Relaxed surfaces of MoAlB (Cmcm)

Miller indices refer to the conventional cell with roughly a = 3.2 Å, b = 13.9 Å, c = 3.1 Å. A slab's termination, or an adsorbate's site, needn't be the most stable one. Unless it was free, the lattice is the bulk crystal's, which may come from another functional.

A (010) slab (4 Al, 4 B and 4 Mo atoms), relaxed in RPBE:
12
Lattice="3.1239 0 0 0 3.2331 0 0 0 27.2418" pbc="T T F"
Al 0.781 0 7.291
Mo 2.343 1.617 8.853
B 0.781 0 9.615
B 2.343 0 10.559
Mo 0.781 1.617 11.345
Al 2.343 0 12.89
Al 0.781 1.617 14.352
Mo 2.343 0 15.897
B 0.781 1.617 16.683
B 2.343 1.617 17.626
Mo 0.781 0 18.389
Al 2.343 1.617 19.951

A (010) slab with H added as an adsorbate (16 Al, 16 B, 1 H and 16 Mo atoms), relaxed in RPBE with the first 24 atoms held:
49
Lattice="0 6.4661 0 -6.2479 -3.2331 0 0 0 27.2418" pbc="T T F"
Al -5.467 0 6.041
Al -2.343 0 6.041
Al -5.467 3.233 6.041
Al -2.343 3.233 6.041
Mo -3.905 -1.617 7.603
Mo -3.905 1.617 7.603
Mo -0.781 1.617 7.603
Mo -0.781 4.85 7.603
B -5.467 0 8.365
B -2.343 0 8.365
B -5.467 3.233 8.365
B -2.343 3.233 8.365
B -3.905 0 9.309
B -0.781 0 9.309
B -3.905 3.233 9.309
B -0.781 3.233 9.309
Mo -5.467 -1.617 10.095
Mo -5.467 1.617 10.095
Mo -2.343 1.617 10.095
Mo -2.343 4.85 10.095
Al -3.905 0 11.64
Al -0.781 0 11.64
Al -3.905 3.233 11.64
Al -0.781 3.233 11.64
Al -5.466 -1.617 13.102
Al -5.467 1.617 13.102
Al -2.343 1.617 13.102
Al -2.343 4.85 13.102
Mo -3.905 -0.001 14.644
Mo -0.781 0 14.644
Mo -3.905 3.234 14.644
Mo -0.781 3.233 14.644
B -5.465 -1.617 15.44
B -5.466 1.617 15.432
B -2.344 1.617 15.432
B -2.345 4.85 15.44
B -3.905 -1.617 16.391
B -3.905 1.617 16.37
B -0.79 1.617 16.369
B -0.772 4.85 16.369
Mo -5.454 -0.006 17.146
Mo -2.356 -0.006 17.146
Mo -5.454 3.239 17.146
Mo -2.356 3.239 17.146
Al -3.905 1.617 18.678
Al -0.781 1.617 18.674
Al -0.781 4.85 18.674
Al -3.905 -1.617 18.92
H -3.905 -1.617 20.529
